Relaxed structures from a DFT study of the Al vacancy on Al/Lu-terminated C15 Al2Lu(110)

They can include metastable forms and reference structures, such as a clean host or a free molecule. Learned potentials proposed many of the starting structures, and made any amorphous part.

A slab (Al63Lu32), relaxed in r2SCAN with the first 32 atoms held:
95
Lattice="10.8946 -7.7037 0 10.8946 7.7037 0 0 0 25" pbc="T T F"
Al 5.447 -2.889 6.5
Al 10.895 -2.889 6.5
Al 16.342 -2.889 6.5
Al 2.724 0.963 6.5
Al 8.171 0.963 6.5
Al 13.618 0.963 6.5
Al 19.066 0.963 6.5
Al 10.895 4.815 6.5
Lu 10.895 -5.778 7.862
Lu 8.171 -3.852 7.862
Lu 13.618 -3.852 7.862
Al 1.362 -0.963 7.862
Al 4.085 -0.963 7.862
Al 6.809 -0.963 7.862
Al 9.533 -0.963 7.862
Al 12.257 -0.963 7.862
Al 14.98 -0.963 7.862
Al 17.704 -0.963 7.862
Lu 5.447 1.926 7.862
Lu 10.895 1.926 7.862
Lu 16.342 1.926 7.862
Lu 8.171 3.852 7.862
Lu 13.618 3.852 7.862
Al 9.533 6.741 7.862
Al 5.447 -2.889 9.224
Al 10.895 -2.889 9.224
Al 16.342 -2.889 9.224
Al 2.724 0.963 9.224
Al 8.171 0.963 9.224
Al 13.618 0.963 9.224
Al 19.066 0.963 9.224
Al 10.895 4.815 9.224
Lu 10.886 -7.686 10.636
Al 9.529 -4.825 10.608
Al 12.254 -4.82 10.6
Lu 8.167 -1.947 10.618
Lu 13.622 -1.943 10.596
Lu 5.455 0.016 10.633
Lu 10.884 0.029 10.583
Lu 16.35 0.016 10.596
Al 4.086 2.888 10.604
Al 6.81 2.885 10.608
Al 9.538 2.886 10.596
Al 12.258 2.896 10.594
Al 14.984 2.894 10.593
Al 17.699 2.882 10.601
Lu 8.17 5.759 10.63
Lu 13.621 5.771 10.623
Al 10.891 -2.889 11.938
Al 2.732 0.962 11.949
Al 13.623 0.981 11.931
Al 5.44 -2.885 11.963
Al 16.333 -2.913 11.984
Al 19.052 0.95 11.982
Al 8.175 0.958 11.97
Al 10.905 4.82 11.965
Al 12.236 -0.929 13.209
Al 15 -0.941 13.234
Lu 8.129 -3.873 13.297
Lu 13.604 -3.81 13.288
Al 1.365 -0.953 13.343
Al 6.817 -0.961 13.341
Al 9.544 -0.981 13.331
Al 20.422 -0.964 13.348
Al 4.092 -0.949 13.338
Lu 5.46 1.933 13.346
Lu 10.923 1.909 13.305
Lu 16.321 1.905 13.312
Lu 8.216 3.833 13.284
Lu 13.625 3.881 13.29
Lu 10.915 -5.757 13.363
Al 17.683 -1 13.36
Al 10.864 -2.885 14.724
Al 13.623 0.977 14.706
Al 5.451 -2.853 14.828
Al 8.237 0.875 14.838
Al 19.015 0.882 14.847
Al 2.725 0.952 14.796
Al 10.899 4.844 14.828
Al 16.247 -2.933 14.874
Al 13.62 -1.748 15.502
Lu 8.206 -2.029 15.93
Lu 11.026 -0.017 15.925
Lu 16.226 -0.004 15.934
Lu 5.468 0.058 15.941
Lu 8.127 5.657 15.928
Lu 13.623 5.723 15.918
Lu 10.873 -7.649 15.951
Al 6.846 2.868 15.999
Al 9.559 2.857 16.023
Al 12.276 2.865 16.022
Al 14.974 2.87 16.025
Al 17.696 2.861 16.013
Al 9.548 -4.827 16.063
Lu 12.568 -4.55 16.362

A slab (Al63Lu32), relaxed in r2SCAN with the first 32 atoms held:
95
Lattice="10.8946 -7.7037 0 10.8946 7.7037 0 0 0 25" pbc="T T F"
Al 5.447 -2.889 6.5
Al 10.895 -2.889 6.5
Al 16.342 -2.889 6.5
Al 2.724 0.963 6.5
Al 8.171 0.963 6.5
Al 13.618 0.963 6.5
Al 19.066 0.963 6.5
Al 10.895 4.815 6.5
Lu 10.895 -5.778 7.862
Lu 8.171 -3.852 7.862
Lu 13.618 -3.852 7.862
Al 1.362 -0.963 7.862
Al 4.085 -0.963 7.862
Al 6.809 -0.963 7.862
Al 9.533 -0.963 7.862
Al 12.257 -0.963 7.862
Al 14.98 -0.963 7.862
Al 17.704 -0.963 7.862
Lu 5.447 1.926 7.862
Lu 10.895 1.926 7.862
Lu 16.342 1.926 7.862
Lu 8.171 3.852 7.862
Lu 13.618 3.852 7.862
Al 9.533 6.741 7.862
Al 5.447 -2.889 9.224
Al 10.895 -2.889 9.224
Al 16.342 -2.889 9.224
Al 2.724 0.963 9.224
Al 8.171 0.963 9.224
Al 13.618 0.963 9.224
Al 19.066 0.963 9.224
Al 10.895 4.815 9.224
Lu 10.901 -7.681 10.627
Al 9.531 -4.812 10.6
Al 12.256 -4.815 10.604
Lu 8.169 -1.941 10.616
Lu 13.612 -1.948 10.627
Lu 5.449 0.015 10.617
Lu 10.899 0.014 10.621
Lu 16.337 0.014 10.611
Al 4.088 2.887 10.6
Al 6.817 2.89 10.595
Al 9.54 2.887 10.6
Al 12.257 2.889 10.595
Al 14.974 2.89 10.6
Al 17.696 2.887 10.595
Lu 8.176 5.763 10.611
Lu 13.613 5.764 10.621
Al 5.431 -2.878 11.96
Al 10.901 -2.903 11.97
Al 16.342 -2.888 11.954
Al 2.717 0.978 11.97
Al 8.188 0.953 11.96
Al 13.609 0.955 11.96
Al 19.065 0.962 11.954
Al 10.904 4.822 11.96
Lu 10.87 -5.766 13.328
Lu 13.645 -3.862 13.326
Lu 8.136 -3.847 13.28
Al 6.809 -0.963 13.322
Al 9.54 -0.991 13.341
Al 12.26 -0.977 13.322
Al 14.979 -0.975 13.325
Al 17.704 -0.963 13.315
Al 20.428 -0.951 13.325
Al 1.359 -0.948 13.322
Al 4.079 -0.935 13.341
Lu 5.483 1.921 13.28
Lu 10.905 1.917 13.307
Lu 16.317 1.92 13.287
Lu 8.196 3.858 13.287
Lu 13.608 3.861 13.306
Al 10.907 -2.907 14.846
Al 5.432 -2.831 14.814
Al 16.378 -2.833 14.796
Al 8.187 0.905 14.814
Al 13.619 0.909 14.815
Al 19.03 0.908 14.796
Al 2.711 0.982 14.848
Al 10.895 4.869 14.815
Lu 10.877 -7.625 15.935
Lu 8.173 -2.018 15.922
Lu 13.634 -2.005 15.934
Lu 10.903 0.047 15.913
Lu 5.446 0.093 15.923
Lu 16.34 0.075 15.915
Lu 8.173 5.703 15.914
Lu 13.612 5.732 15.913
Al 9.48 -4.824 15.986
Al 4.139 2.899 15.985
Al 6.833 2.887 15.99
Al 9.542 2.884 16.007
Al 12.257 2.889 16.015
Al 14.972 2.895 16.006
Al 17.681 2.89 15.99

A slab (Al63Lu32), relaxed in r2SCAN with the first 32 atoms held:
95
Lattice="10.8946 -7.7037 0 10.8946 7.7037 0 0 0 25" pbc="T T F"
Al 5.447 -2.889 6.5
Al 10.895 -2.889 6.5
Al 16.342 -2.889 6.5
Al 2.724 0.963 6.5
Al 8.171 0.963 6.5
Al 13.618 0.963 6.5
Al 19.066 0.963 6.5
Al 10.895 4.815 6.5
Lu 10.895 -5.778 7.862
Lu 8.171 -3.852 7.862
Lu 13.618 -3.852 7.862
Al 1.362 -0.963 7.862
Al 4.085 -0.963 7.862
Al 6.809 -0.963 7.862
Al 9.533 -0.963 7.862
Al 12.257 -0.963 7.862
Al 14.98 -0.963 7.862
Al 17.704 -0.963 7.862
Lu 5.447 1.926 7.862
Lu 10.895 1.926 7.862
Lu 16.342 1.926 7.862
Lu 8.171 3.852 7.862
Lu 13.618 3.852 7.862
Al 9.533 6.741 7.862
Al 5.447 -2.889 9.224
Al 10.895 -2.889 9.224
Al 16.342 -2.889 9.224
Al 2.724 0.963 9.224
Al 8.171 0.963 9.224
Al 13.618 0.963 9.224
Al 19.066 0.963 9.224
Al 10.895 4.815 9.224
Lu 10.897 -7.675 10.637
Al 9.535 -4.82 10.608
Al 12.261 -4.811 10.624
Al 14.975 -4.809 10.618
Lu 13.614 -1.953 10.648
Lu 8.161 -1.949 10.615
Lu 5.447 0.017 10.629
Lu 10.88 0.02 10.59
Lu 16.349 0.015 10.587
Al 6.812 2.885 10.596
Al 9.539 2.883 10.591
Al 12.257 2.895 10.589
Al 14.977 2.896 10.589
Al 17.699 2.887 10.597
Lu 8.179 5.76 10.609
Lu 13.617 5.768 10.621
Al 13.613 0.967 11.915
Al 5.436 -2.884 11.964
Al 10.894 -2.901 11.962
Al 16.336 -2.904 11.961
Al 2.727 0.987 11.989
Al 8.18 0.952 11.964
Al 19.063 0.963 11.962
Al 10.904 4.819 11.96
Lu 8.135 -3.881 13.303
Al 1.365 -0.953 13.341
Al 6.812 -0.977 13.336
Al 9.535 -0.998 13.332
Al 17.696 -0.977 13.303
Al 12.246 -0.942 13.26
Al 14.985 -0.95 13.266
Lu 5.475 1.918 13.296
Lu 10.91 1.899 13.299
Lu 16.31 1.901 13.279
Lu 8.216 3.832 13.275
Lu 13.614 3.88 13.288
Al 9.524 6.733 13.324
Lu 10.92 -5.766 13.371
Al 4.078 -0.943 13.355
Lu 13.634 -3.761 13.506
Al 13.613 1.002 14.65
Al 16.409 -2.896 14.738
Al 5.433 -2.858 14.824
Al 10.827 -2.901 14.757
Al 8.226 0.872 14.829
Al 18.976 0.879 14.798
Al 10.889 4.827 14.806
Al 2.698 0.983 14.873
Lu 8.186 -2.034 15.948
Lu 11 -0.041 15.89
Lu 16.231 -0.028 15.876
Lu 21.708 0.014 15.94
Lu 5.471 0.056 15.941
Lu 8.146 5.677 15.907
Lu 13.606 5.709 15.928
Al 9.575 2.839 16.017
Al 12.27 2.847 16.021
Al 14.95 2.845 16.018
Al 17.632 2.833 15.986
Al 6.891 2.871 15.988
Al 9.412 -4.886 16.084
Al 4.256 2.868 16.066
Lu 12.275 -4.642 16.576

A slab (Al63Lu32), relaxed in r2SCAN with the first 32 atoms held:
95
Lattice="10.8946 -7.7037 0 10.8946 7.7037 0 0 0 25" pbc="T T F"
Al 5.447 -2.889 6.5
Al 10.895 -2.889 6.5
Al 16.342 -2.889 6.5
Al 2.724 0.963 6.5
Al 8.171 0.963 6.5
Al 13.618 0.963 6.5
Al 19.066 0.963 6.5
Al 10.895 4.815 6.5
Lu 10.895 -5.778 7.862
Lu 8.171 -3.852 7.862
Lu 13.618 -3.852 7.862
Al 1.362 -0.963 7.862
Al 4.085 -0.963 7.862
Al 6.809 -0.963 7.862
Al 9.533 -0.963 7.862
Al 12.257 -0.963 7.862
Al 14.98 -0.963 7.862
Al 17.704 -0.963 7.862
Lu 5.447 1.926 7.862
Lu 10.895 1.926 7.862
Lu 16.342 1.926 7.862
Lu 8.171 3.852 7.862
Lu 13.618 3.852 7.862
Al 9.533 6.741 7.862
Al 5.447 -2.889 9.224
Al 10.895 -2.889 9.224
Al 16.342 -2.889 9.224
Al 2.724 0.963 9.224
Al 8.171 0.963 9.224
Al 13.618 0.963 9.224
Al 19.066 0.963 9.224
Al 10.895 4.815 9.224
Lu 10.893 -7.689 10.627
Al 6.811 -4.81 10.591
Al 9.536 -4.819 10.599
Al 12.251 -4.821 10.607
Al 14.976 -4.816 10.607
Lu 8.17 -1.94 10.619
Lu 13.623 -1.947 10.626
Lu 5.449 0.027 10.637
Lu 10.892 0.017 10.61
Lu 16.342 0.019 10.609
Al 6.803 2.887 10.597
Al 9.527 2.879 10.587
Al 12.261 2.885 10.592
Al 14.984 2.894 10.594
Lu 13.635 5.746 10.585
Lu 8.158 5.752 10.593
Al 19.067 0.967 11.949
Al 10.898 4.801 11.93
Al 5.437 -2.873 11.973
Al 10.891 -2.888 11.958
Al 16.347 -2.894 11.97
Al 2.709 0.989 12.036
Al 8.161 0.976 11.965
Al 13.624 0.96 11.951
Lu 8.169 -3.844 13.286
Lu 13.599 -3.834 13.319
Al 6.813 -0.961 13.342
Al 14.998 -0.958 13.318
Al 17.721 -0.952 13.305
Al 9.525 -0.934 13.311
Al 12.263 -0.949 13.309
Lu 10.895 1.906 13.273
Lu 16.338 1.929 13.276
Lu 13.627 3.836 13.294
Lu 8.188 3.88 13.292
Al 9.533 6.723 13.273
Al 12.268 6.664 13.26
Lu 10.824 -5.791 13.371
Al 4.085 -0.937 13.397
Lu 5.456 1.941 13.363
Al 19.043 0.958 14.733
Al 10.92 4.763 14.677
Al 5.47 -2.887 14.784
Al 10.849 -2.787 14.761
Al 16.433 -2.789 14.85
Al 8.175 0.937 14.83
Al 13.635 0.923 14.79
Lu 2.47 0.909 15.139
Lu 8.166 -1.989 15.94
Lu 13.666 -1.937 15.906
Lu 10.904 0.081 15.913
Lu 16.393 0.08 15.909
Lu 8.322 5.817 15.893
Al 9.502 -4.819 15.996
Lu 5.464 0.056 16.022
Al 9.575 2.925 16.011
Al 12.256 2.87 16.004
Al 15.011 2.862 16.014
Al 17.715 2.866 16.027
Al 6.911 2.964 16.037
Lu 13.655 5.546 15.994
Al 4.202 2.965 16.069
Al 12.14 -4.456 16.236

A slab (Al63Lu32), relaxed in r2SCAN with the first 32 atoms held:
95
Lattice="10.8946 -7.7037 0 10.8946 7.7037 0 0 0 25" pbc="T T F"
Al 5.447 -2.889 6.5
Al 10.895 -2.889 6.5
Al 16.342 -2.889 6.5
Al 2.724 0.963 6.5
Al 8.171 0.963 6.5
Al 13.618 0.963 6.5
Al 19.066 0.963 6.5
Al 10.895 4.815 6.5
Lu 10.895 -5.778 7.862
Lu 8.171 -3.852 7.862
Lu 13.618 -3.852 7.862
Al 1.362 -0.963 7.862
Al 4.085 -0.963 7.862
Al 6.809 -0.963 7.862
Al 9.533 -0.963 7.862
Al 12.257 -0.963 7.862
Al 14.98 -0.963 7.862
Al 17.704 -0.963 7.862
Lu 5.447 1.926 7.862
Lu 10.895 1.926 7.862
Lu 16.342 1.926 7.862
Lu 8.171 3.852 7.862
Lu 13.618 3.852 7.862
Al 9.533 6.741 7.862
Al 5.447 -2.889 9.224
Al 10.895 -2.889 9.224
Al 16.342 -2.889 9.224
Al 2.724 0.963 9.224
Al 8.171 0.963 9.224
Al 13.618 0.963 9.224
Al 19.066 0.963 9.224
Al 10.895 4.815 9.224
Lu 10.87 -7.677 10.599
Al 9.534 -4.818 10.595
Al 12.256 -4.815 10.591
Lu 13.618 -1.953 10.626
Lu 8.19 -1.947 10.607
Lu 5.472 0.026 10.599
Lu 10.906 0.02 10.621
Lu 16.331 0.02 10.621
Al 4.086 2.889 10.591
Al 6.809 2.885 10.595
Al 9.539 2.881 10.592
Al 12.263 2.899 10.618
Al 14.973 2.899 10.618
Al 17.698 2.881 10.592
Lu 8.152 5.756 10.607
Lu 13.618 5.753 10.609
Al 5.454 -2.895 11.965
Al 10.903 -2.894 11.966
Al 16.333 -2.894 11.966
Al 2.724 0.973 11.961
Al 8.188 0.968 11.957
Al 13.618 0.978 11.976
Al 19.049 0.968 11.957
Al 10.887 4.809 11.965
Al 4.157 -0.975 13.24
Al 12.185 6.73 13.24
Lu 10.866 -5.799 13.331
Lu 8.188 -3.857 13.277
Lu 13.618 -3.861 13.319
Al 6.856 -0.983 13.307
Al 9.556 -0.955 13.318
Al 12.266 -0.967 13.327
Al 14.971 -0.967 13.327
Al 17.681 -0.955 13.319
Al 20.381 -0.983 13.307
Lu 5.476 1.905 13.331
Lu 10.912 1.933 13.305
Lu 16.325 1.933 13.305
Lu 8.154 3.846 13.277
Lu 13.618 3.982 13.482
Al 5.48 -2.879 14.763
Al 10.863 -2.84 14.827
Al 16.375 -2.84 14.827
Al 8.214 0.928 14.797
Al 13.618 0.92 14.825
Al 19.023 0.929 14.797
Al 10.862 4.824 14.763
Lu 2.724 0.763 14.967
Lu 8.166 -1.996 15.91
Lu 13.618 -2.038 15.93
Lu 10.912 0.065 15.932
Lu 16.325 0.066 15.932
Lu 8.177 5.708 15.911
Al 9.441 -4.803 16.02
Lu 5.612 0.007 15.994
Lu 21.625 0.008 15.995
Al 6.901 2.901 16.02
Al 9.57 2.905 16.036
Al 12.257 2.89 16.025
Al 14.98 2.891 16.025
Al 17.667 2.905 16.037
Al 12.126 -4.827 16.071
Al 4.216 2.877 16.072

A slab (Al63Lu32), relaxed in r2SCAN with the first 32 atoms held:
95
Lattice="10.8946 -7.7037 0 10.8946 7.7037 0 0 0 25" pbc="T T F"
Al 5.447 -2.889 6.5
Al 10.895 -2.889 6.5
Al 16.342 -2.889 6.5
Al 2.724 0.963 6.5
Al 8.171 0.963 6.5
Al 13.618 0.963 6.5
Al 19.066 0.963 6.5
Al 10.895 4.815 6.5
Lu 10.895 -5.778 7.862
Lu 8.171 -3.852 7.862
Lu 13.618 -3.852 7.862
Al 1.362 -0.963 7.862
Al 4.085 -0.963 7.862
Al 6.809 -0.963 7.862
Al 9.533 -0.963 7.862
Al 12.257 -0.963 7.862
Al 14.98 -0.963 7.862
Al 17.704 -0.963 7.862
Lu 5.447 1.926 7.862
Lu 10.895 1.926 7.862
Lu 16.342 1.926 7.862
Lu 8.171 3.852 7.862
Lu 13.618 3.852 7.862
Al 9.533 6.741 7.862
Al 5.447 -2.889 9.224
Al 10.895 -2.889 9.224
Al 16.342 -2.889 9.224
Al 2.724 0.963 9.224
Al 8.171 0.963 9.224
Al 13.618 0.963 9.224
Al 19.066 0.963 9.224
Al 10.895 4.815 9.224
Lu 10.868 -7.662 10.53
Al 6.815 -4.812 10.588
Al 9.539 -4.82 10.61
Al 12.255 -4.821 10.609
Lu 8.185 -1.949 10.625
Lu 13.613 -1.943 10.619
Lu 5.476 0.027 10.606
Lu 10.893 0.026 10.628
Lu 16.328 0.015 10.605
Al 4.083 2.887 10.602
Al 6.808 2.884 10.607
Al 9.536 2.883 10.603
Al 12.262 2.895 10.601
Al 14.984 2.892 10.597
Lu 8.145 5.743 10.597
Lu 13.639 5.748 10.551
Al 5.454 -2.88 11.959
Al 10.904 -2.888 11.969
Al 16.327 -2.911 11.968
Al 19.061 0.947 11.952
Al 2.738 0.998 12.02
Al 8.179 0.976 11.982
Al 13.619 0.971 11.963
Al 10.893 4.784 11.999
Al 1.346 -0.935 12.991
Lu 8.208 -3.875 13.285
Lu 13.6 -3.832 13.31
Al 6.834 -0.977 13.329
Al 14.976 -0.977 13.314
Al 17.675 -0.965 13.298
Al 20.364 -0.998 13.259
Al 4.123 -0.946 13.32
Al 9.542 -0.938 13.337
Al 12.258 -0.946 13.326
Lu 10.924 1.947 13.33
Lu 16.334 1.916 13.263
Lu 8.16 3.88 13.329
Lu 13.666 3.902 13.323
Lu 10.863 -5.871 13.384
Lu 5.45 1.868 13.351
Al 5.541 -2.954 14.722
Al 19.049 0.939 14.74
Al 16.326 -2.879 14.826
Al 10.883 -2.801 14.821
Al 13.663 0.927 14.817
Al 8.169 0.919 14.871
Lu 11.135 5.287 15.171
Lu 2.421 0.449 15.282
Lu 8.194 -2.008 15.938
Lu 13.631 -1.969 15.93
Lu 16.375 0.052 15.901
Al 9.543 -4.836 15.98
Al 12.236 -4.677 16.006
Lu 18.954 -1.932 15.978
Lu 5.47 -0.061 16.005
Lu 10.911 0.101 15.95
Al 4.059 2.781 15.973
Al 17.772 2.837 16.034
Al 6.797 2.879 16.031
Al 12.378 2.873 16.012
Al 9.539 3.012 15.98
Al 14.105 5.371 15.998
Al 15.107 2.827 16.052

A slab (Al63Lu32), relaxed in r2SCAN with the first 32 atoms held:
95
Lattice="10.8946 -7.7037 0 10.8946 7.7037 0 0 0 25" pbc="T T F"
Al 5.447 -2.889 6.5
Al 10.895 -2.889 6.5
Al 16.342 -2.889 6.5
Al 2.724 0.963 6.5
Al 8.171 0.963 6.5
Al 13.618 0.963 6.5
Al 19.066 0.963 6.5
Al 10.895 4.815 6.5
Lu 10.895 -5.778 7.862
Lu 8.171 -3.852 7.862
Lu 13.618 -3.852 7.862
Al 1.362 -0.963 7.862
Al 4.085 -0.963 7.862
Al 6.809 -0.963 7.862
Al 9.533 -0.963 7.862
Al 12.257 -0.963 7.862
Al 14.98 -0.963 7.862
Al 17.704 -0.963 7.862
Lu 5.447 1.926 7.862
Lu 10.895 1.926 7.862
Lu 16.342 1.926 7.862
Lu 8.171 3.852 7.862
Lu 13.618 3.852 7.862
Al 9.533 6.741 7.862
Al 5.447 -2.889 9.224
Al 10.895 -2.889 9.224
Al 16.342 -2.889 9.224
Al 2.724 0.963 9.224
Al 8.171 0.963 9.224
Al 13.618 0.963 9.224
Al 19.066 0.963 9.224
Al 10.895 4.815 9.224
Lu 10.888 -7.672 10.602
Al 6.814 -4.812 10.594
Al 9.534 -4.815 10.595
Al 12.255 -4.811 10.598
Al 14.974 -4.811 10.603
Lu 8.167 -1.941 10.621
Lu 13.628 -1.941 10.626
Lu 5.447 0.022 10.627
Lu 10.894 0.013 10.606
Lu 16.35 0.018 10.621
Al 6.797 2.884 10.589
Al 9.527 2.881 10.586
Al 12.259 2.884 10.59
Al 14.988 2.891 10.592
Lu 13.622 5.746 10.588
Lu 8.161 5.753 10.599
Al 10.896 4.803 11.94
Al 5.443 -2.875 11.975
Al 10.892 -2.88 11.954
Al 16.34 -2.885 11.97
Al 2.698 0.967 12.004
Al 8.158 0.974 11.96
Al 13.63 0.962 11.954
Al 19.084 0.959 11.964
Lu 10.852 -5.763 13.342
Lu 8.168 -3.838 13.293
Lu 13.611 -3.815 13.315
Al 6.805 -0.958 13.344
Al 14.997 -0.954 13.333
Al 9.522 -0.937 13.304
Al 12.265 -0.948 13.309
Al 17.721 -0.941 13.331
Lu 5.452 1.934 13.344
Lu 10.899 1.891 13.257
Lu 16.337 1.934 13.275
Lu 13.67 3.847 13.272
Lu 8.13 3.866 13.253
Al 9.52 6.675 13.268
Al 12.224 6.674 13.266
Al 4.084 -0.948 13.364
Al 5.425 -2.861 14.8
Al 10.84 -2.792 14.766
Al 8.18 0.946 14.81
Al 13.64 0.927 14.804
Al 19.076 0.941 14.782
Al 16.423 -2.787 14.85
Lu 2.576 0.915 15.059
Al 10.758 7.49 15.586
Al 9.624 3.023 15.829
Lu 8.156 -1.968 15.936
Lu 13.644 -1.958 15.924
Lu 10.902 0.113 15.9
Lu 16.375 0.102 15.92
Al 12.233 2.94 15.861
Lu 8.302 5.776 15.931
Al 9.466 -4.78 15.999
Lu 5.496 0.054 16.029
Al 14.979 2.902 16.018
Al 17.69 2.886 16.003
Al 6.929 2.952 16.028
Lu 13.459 5.635 16.016
Al 4.227 2.974 16.079
Al 12.111 -4.55 16.165

A slab (Al63Lu32), relaxed in r2SCAN with the first 32 atoms held:
95
Lattice="10.8946 -7.7037 0 10.8946 7.7037 0 0 0 25" pbc="T T F"
Al 5.447 -2.889 6.5
Al 10.895 -2.889 6.5
Al 16.342 -2.889 6.5
Al 2.724 0.963 6.5
Al 8.171 0.963 6.5
Al 13.618 0.963 6.5
Al 19.066 0.963 6.5
Al 10.895 4.815 6.5
Lu 10.895 -5.778 7.862
Lu 8.171 -3.852 7.862
Lu 13.618 -3.852 7.862
Al 1.362 -0.963 7.862
Al 4.085 -0.963 7.862
Al 6.809 -0.963 7.862
Al 9.533 -0.963 7.862
Al 12.257 -0.963 7.862
Al 14.98 -0.963 7.862
Al 17.704 -0.963 7.862
Lu 5.447 1.926 7.862
Lu 10.895 1.926 7.862
Lu 16.342 1.926 7.862
Lu 8.171 3.852 7.862
Lu 13.618 3.852 7.862
Al 9.533 6.741 7.862
Al 5.447 -2.889 9.224
Al 10.895 -2.889 9.224
Al 16.342 -2.889 9.224
Al 2.724 0.963 9.224
Al 8.171 0.963 9.224
Al 13.618 0.963 9.224
Al 19.066 0.963 9.224
Al 10.895 4.815 9.224
Lu 10.876 -7.67 10.591
Al 6.822 -4.825 10.59
Al 9.541 -4.82 10.606
Al 12.255 -4.811 10.601
Al 14.97 -4.809 10.599
Lu 8.182 -1.948 10.619
Lu 13.613 -1.938 10.63
Lu 5.469 0.029 10.592
Lu 10.89 0.012 10.617
Lu 16.342 0.014 10.621
Al 6.796 2.889 10.596
Al 9.527 2.886 10.591
Al 12.255 2.887 10.586
Al 14.993 2.885 10.583
Lu 8.159 5.758 10.62
Lu 13.614 5.752 10.59
Al 5.475 -2.887 11.944
Al 10.904 -2.882 11.977
Al 16.315 -2.877 11.971
Al 19.084 0.948 11.979
Al 2.703 0.96 11.973
Al 8.169 0.979 11.962
Al 13.622 0.975 11.956
Al 10.884 4.81 11.955
Al 4.138 -0.972 13.242
Lu 13.691 3.867 13.236
Lu 8.207 -3.849 13.287
Lu 13.599 -3.815 13.342
Al 6.835 -0.959 13.318
Al 9.541 -0.933 13.334
Al 12.253 -0.931 13.334
Al 14.967 -0.93 13.335
Al 17.685 -0.939 13.337
Lu 5.455 1.912 13.333
Lu 10.899 1.919 13.267
Lu 16.36 1.933 13.283
Lu 8.111 3.878 13.268
Al 12.218 6.666 13.277
Lu 10.863 -5.826 13.364
Al 9.51 6.657 13.371
Al 5.497 -2.894 14.704
Al 16.345 -2.804 14.83
Al 19.057 0.918 14.827
Al 8.186 0.963 14.814
Al 13.61 1.033 14.818
Al 10.858 -2.798 14.858
Lu 2.709 0.813 14.993
Al 2.9 -2.029 15.704
Al 12.234 3.246 15.813
Lu 8.172 -1.96 15.926
Lu 13.591 -1.952 15.945
Lu 16.299 0.133 15.944
Lu 10.906 0.192 15.933
Al 9.601 3.121 15.851
Al 6.788 -4.787 16.009
Al 9.453 -4.807 16.031
Lu 18.975 -1.943 15.983
Lu 5.51 -0.026 15.999
Al 6.885 2.926 16.02
Al 14.978 2.985 16.018
Lu 10.864 7.572 16.024
Al 12.12 -4.782 16.09
Al 4.181 2.957 16.082

A slab (Al63Lu32), relaxed in r2SCAN with the first 32 atoms held:
95
Lattice="10.8946 -7.7037 0 10.8946 7.7037 0 0 0 25" pbc="T T F"
Al 5.447 -2.889 6.5
Al 10.895 -2.889 6.5
Al 16.342 -2.889 6.5
Al 2.724 0.963 6.5
Al 8.171 0.963 6.5
Al 13.618 0.963 6.5
Al 19.066 0.963 6.5
Al 10.895 4.815 6.5
Lu 10.895 -5.778 7.862
Lu 8.171 -3.852 7.862
Lu 13.618 -3.852 7.862
Al 1.362 -0.963 7.862
Al 4.085 -0.963 7.862
Al 6.809 -0.963 7.862
Al 9.533 -0.963 7.862
Al 12.257 -0.963 7.862
Al 14.98 -0.963 7.862
Al 17.704 -0.963 7.862
Lu 5.447 1.926 7.862
Lu 10.895 1.926 7.862
Lu 16.342 1.926 7.862
Lu 8.171 3.852 7.862
Lu 13.618 3.852 7.862
Al 9.533 6.741 7.862
Al 5.447 -2.889 9.224
Al 10.895 -2.889 9.224
Al 16.342 -2.889 9.224
Al 2.724 0.963 9.224
Al 8.171 0.963 9.224
Al 13.618 0.963 9.224
Al 19.066 0.963 9.224
Al 10.895 4.815 9.224
Lu 10.897 -7.688 10.627
Al 9.523 -4.814 10.588
Al 12.253 -4.817 10.595
Lu 8.168 -1.944 10.621
Lu 13.618 -1.939 10.614
Lu 5.445 0.016 10.626
Lu 10.896 0.018 10.619
Lu 16.341 0.018 10.619
Al 4.089 2.886 10.595
Al 6.819 2.889 10.588
Al 9.541 2.889 10.598
Al 12.258 2.891 10.602
Al 14.978 2.891 10.602
Al 17.695 2.889 10.598
Lu 8.174 5.76 10.621
Lu 13.618 5.754 10.62
Al 5.426 -2.875 11.973
Al 10.888 -2.893 11.953
Al 16.349 -2.892 11.953
Al 2.724 0.957 11.956
Al 8.186 0.955 11.959
Al 13.618 0.961 11.966
Al 19.051 0.955 11.959
Al 10.916 4.829 11.973
Lu 10.834 -5.792 13.269
Lu 8.157 -3.854 13.289
Lu 13.618 -3.831 13.26
Al 6.815 -0.974 13.329
Al 9.536 -0.979 13.322
Al 12.256 -0.975 13.32
Al 14.981 -0.975 13.32
Al 17.701 -0.978 13.322
Lu 5.508 1.912 13.269
Lu 10.904 1.913 13.305
Lu 16.332 1.912 13.305
Lu 8.185 3.85 13.289
Lu 13.618 3.868 13.316
Al 9.526 6.729 13.329
Al 1.377 -0.909 13.384
Al 4.07 -0.91 13.384
Al 10.887 -2.874 14.806
Al 16.35 -2.874 14.805
Al 5.442 -2.846 14.812
Al 8.184 0.901 14.814
Al 13.618 0.894 14.828
Al 19.053 0.901 14.814
Al 10.899 4.857 14.812
Al 12.297 -4.985 15.837
Al 4.047 2.721 15.839
Lu 10.85 -7.651 15.941
Lu 13.618 -2.076 15.9
Lu 8.176 -2.018 15.926
Lu 10.907 0.044 15.92
Lu 16.33 0.045 15.92
Lu 5.491 0.054 15.941
Lu 8.165 5.686 15.926
Al 9.524 -4.834 16.002
Al 6.819 2.87 16.002
Al 9.541 2.882 15.997
Al 12.257 2.891 16.007
Al 14.979 2.891 16.007
Al 17.695 2.882 15.996
Lu 13.618 5.692 15.972
